Relaxed structures: Fm-3m Al(110) on I-42d CuAlSe2(110)

4 cells of Al(110) on 1 of CuAlSe2(110), with [1-11] along [1-11]; the film is strained by −0.9% and −2.1% in the plane and +1.6% along its normal. The learned potential PET-MAD placed the film on the substrate, for up to three pairs of terminations. DFT then relaxed up to 6 Å on each side of the interface, with the rest of the substrate held and the rest of the film rigid, and the same atoms of each slab alone.

The interface (Al48Cu12Se24), relaxed in r2SCAN+rVV10:
84
Lattice="6.7721 0 0 -2.1821 6.4109 0 0 0 50.4" pbc="T T F"
Se 3.432 2.434 7.434
Se -1.087 5.699 7.829
Cu 5.287 3.404 8.44
Al 3.074 0.429 8.474
Cu 2.54 2.913 9.576
Se 0.108 2.388 9.837
Se 2.338 5.476 9.766
Al 4.545 6.397 9.781
Al -1.056 3.22 11.747
Cu 1.213 6.386 11.689
Se 3.455 2.398 11.771
Se -1.074 5.612 11.762
Cu 0 0 13.726
Se 0.033 2.411 13.717
Al 2.295 3.205 13.726
Se 2.319 5.603 13.734
Al 3.386 0 15.697
Se 3.41 2.398 15.689
Cu -1.091 3.205 15.697
Se -1.058 5.616 15.705
Al 0 0 17.668
Se 0.023 2.398 17.676
Cu 2.295 3.205 17.668
Se 2.328 5.616 17.66
Cu 3.386 0 19.639
Se 3.419 2.411 19.647
Al -1.091 3.205 19.639
Se -1.068 5.603 19.631
Cu 0 0 21.61
Se 0.033 2.411 21.602
Al 2.295 3.205 21.61
Se 2.319 5.603 21.618
Al 3.386 0 23.581
Se 3.41 2.398 23.573
Cu -1.091 3.205 23.581
Se -1.058 5.616 23.589
Se 0.039 2.397 25.519
Se 2.349 5.598 25.516
Cu 2.317 3.185 25.592
Al -2.156 6.405 25.577
Cu 3.312 0.015 27.404
Al 5.612 3.271 27.393
Se 3.411 2.398 27.589
Se -1.119 5.634 27.584
Se 0.152 2.379 29.232
Se 2.359 5.58 29.281
Al 2.504 3.159 29.76
Cu 6.487 0.195 30.483
Al 1.944 1.043 31.638
Al -0.359 2.692 31.629
Al 1.934 5.907 31.637
Al 4.262 4.266 31.66
Al 1.97 3.456 32.938
Al 6.445 0.261 33.004
Al -0.252 5.05 33.05
Al 4.218 1.847 33.061
Al 1.935 1.046 34.48
Al -0.29 2.651 34.514
Al 4.247 4.266 34.489
Al 2.009 5.859 34.513
Al 6.459 0.247 35.935
Al 4.208 1.857 35.931
Al 1.981 3.447 35.898
Al -0.268 5.06 35.938
Al 1.945 1.052 37.369
Al -0.294 2.655 37.369
Al 4.24 4.257 37.369
Al 2.001 5.86 37.369
Al 6.452 0.248 38.824
Al 4.214 1.851 38.824
Al 1.975 3.454 38.824
Al -0.263 5.056 38.824
Al 1.95 1.05 40.218
Al -0.288 2.652 40.218
Al 4.245 4.255 40.218
Al 2.007 5.858 40.218
Al 6.457 0.247 41.693
Al 4.218 1.849 41.693
Al 1.979 3.452 41.693
Al -0.259 5.055 41.693
Al 1.954 1.049 43.05
Al -0.284 2.651 43.05
Al 4.249 4.254 43.05
Al 2.011 5.857 43.05

The strained slab of Fm-3m Al(110) alone (Al36), relaxed in r2SCAN+rVV10:
36
Lattice="6.7721 0 0 -2.1821 6.4109 0 0 0 25.6" pbc="T T F"
Al 1.949 1.054 7.103
Al -0.289 2.657 7.103
Al 4.244 4.259 7.103
Al 2.005 5.862 7.104
Al 6.454 0.253 8.479
Al 4.215 1.856 8.479
Al 1.977 3.459 8.479
Al -0.262 5.061 8.479
Al 1.947 1.056 9.927
Al -0.292 2.659 9.927
Al 4.241 4.261 9.927
Al 2.003 5.864 9.927
Al 6.45 0.256 11.347
Al 4.212 1.858 11.347
Al 1.973 3.461 11.347
Al -0.265 5.064 11.347
Al 1.943 1.059 12.796
Al -0.296 2.661 12.796
Al 4.238 4.264 12.796
Al 1.999 5.867 12.796
Al 6.45 0.255 14.251
Al 4.212 1.858 14.251
Al 1.973 3.46 14.251
Al -0.266 5.063 14.251
Al 1.948 1.057 15.645
Al -0.29 2.659 15.645
Al 4.243 4.262 15.645
Al 2.005 5.865 15.645
Al 6.454 0.254 17.12
Al 4.216 1.856 17.12
Al 1.977 3.459 17.12
Al -0.262 5.062 17.12
Al 1.952 1.056 18.476
Al -0.287 2.658 18.476
Al 4.247 4.261 18.476
Al 2.008 5.864 18.476
